Relaxed structures: R-3m TlErS2(0001) on R-3m KErS2(0001)

2 cells of TlErS2(0001) on 2 of KErS2(0001), with [11-20] along [11-20]; the film is strained by +0.9% and +0.9% in the plane and −0.5% along its normal. The learned potential PET-MAD placed the film on the substrate, for up to three pairs of terminations. DFT then relaxed up to 6 Å on each side of the interface, with the rest of the substrate held and the rest of the film rigid, and the same atoms of each slab alone.

The interface (12 Er, 6 K, 24 S and 6 Tl atoms), relaxed in r2SCAN+rVV10:
48
Lattice="-1.9898 3.4464 0 -5.9693 -3.4464 0 0 0 57.6" pbc="T T F"
K -4.003 -0.015 6.982
S -1.993 -1.15 8.84
S -5.969 -1.147 8.873
Er -1.976 1.154 10.337
Er -3.999 -2.308 10.376
S -3.967 0.009 11.864
S -0.014 -0.007 11.865
K -5.969 -1.149 14.002
K -1.99 -1.149 14.002
S -3.979 -2.298 16.167
S -1.99 1.149 16.167
Er -3.979 0 17.635
Er 0 0 17.635
S -5.969 -1.149 19.103
S -1.99 -1.149 19.103
K -3.979 -2.298 21.268
K -1.99 1.149 21.268
S -3.987 -0.004 23.436
S -0.002 -0.001 23.444
Er -5.975 -1.152 24.923
Er -1.995 -1.151 24.902
S -3.979 -2.297 26.386
S -2.001 1.143 26.373
K -3.989 -0.005 28.597
Tl -0.01 -0.005 28.594
S -5.976 -1.152 30.817
S -2.009 -1.159 30.804
Er -3.994 -2.305 32.289
Er -2.002 1.143 32.266
S -3.989 -0.005 33.745
S -0.017 -0.009 33.736
Tl -5.984 -1.156 35.984
Tl -2.004 -1.156 35.984
S -3.998 -2.308 38.241
S -2.008 1.139 38.241
Er -3.997 -0.009 39.703
Er -0.018 -0.009 39.703
S -5.987 -1.158 41.169
S -2.008 -1.158 41.169
Tl -3.994 -2.305 43.414
Tl -2.004 1.142 43.414
S -3.966 0.016 45.676
S -0.055 -0.023 45.655
Er -5.973 -1.144 47.129
Er -2.026 -1.162 47.215
S -4.033 -2.318 48.637
S -1.966 1.171 48.704
Tl -5.884 -3.386 50.564

The strained slab of R-3m TlErS2(0001) alone (6 Er, 12 S and 6 Tl atoms), relaxed in r2SCAN+rVV10:
24
Lattice="-1.9898 3.4464 0 -5.9693 -3.4464 0 0 0 35.84" pbc="T T F"
Tl -2.106 3.376 7.147
S -6.027 -1.185 8.984
S -3.976 2.297 9.047
Er -5.976 1.142 10.449
Er -2.024 1.126 10.506
S -4.03 -0.032 11.93
S -7.952 0.001 11.953
Tl -5.99 -1.164 14.193
Tl -4 2.282 14.193
S -5.994 1.13 16.45
S -2.015 1.13 16.45
Er -4.004 -0.017 17.912
Er -2.014 3.429 17.912
S -5.994 -1.166 19.378
S -4.004 2.28 19.378
Tl -5.99 1.133 21.623
Tl -2.01 1.133 21.623
S -3.972 0.007 23.885
S -0.062 -0.032 23.864
Er -5.98 -1.152 25.338
Er -2.032 -1.171 25.424
S -4.039 -2.327 26.846
S -1.973 1.162 26.913
Tl -5.891 -3.395 28.773
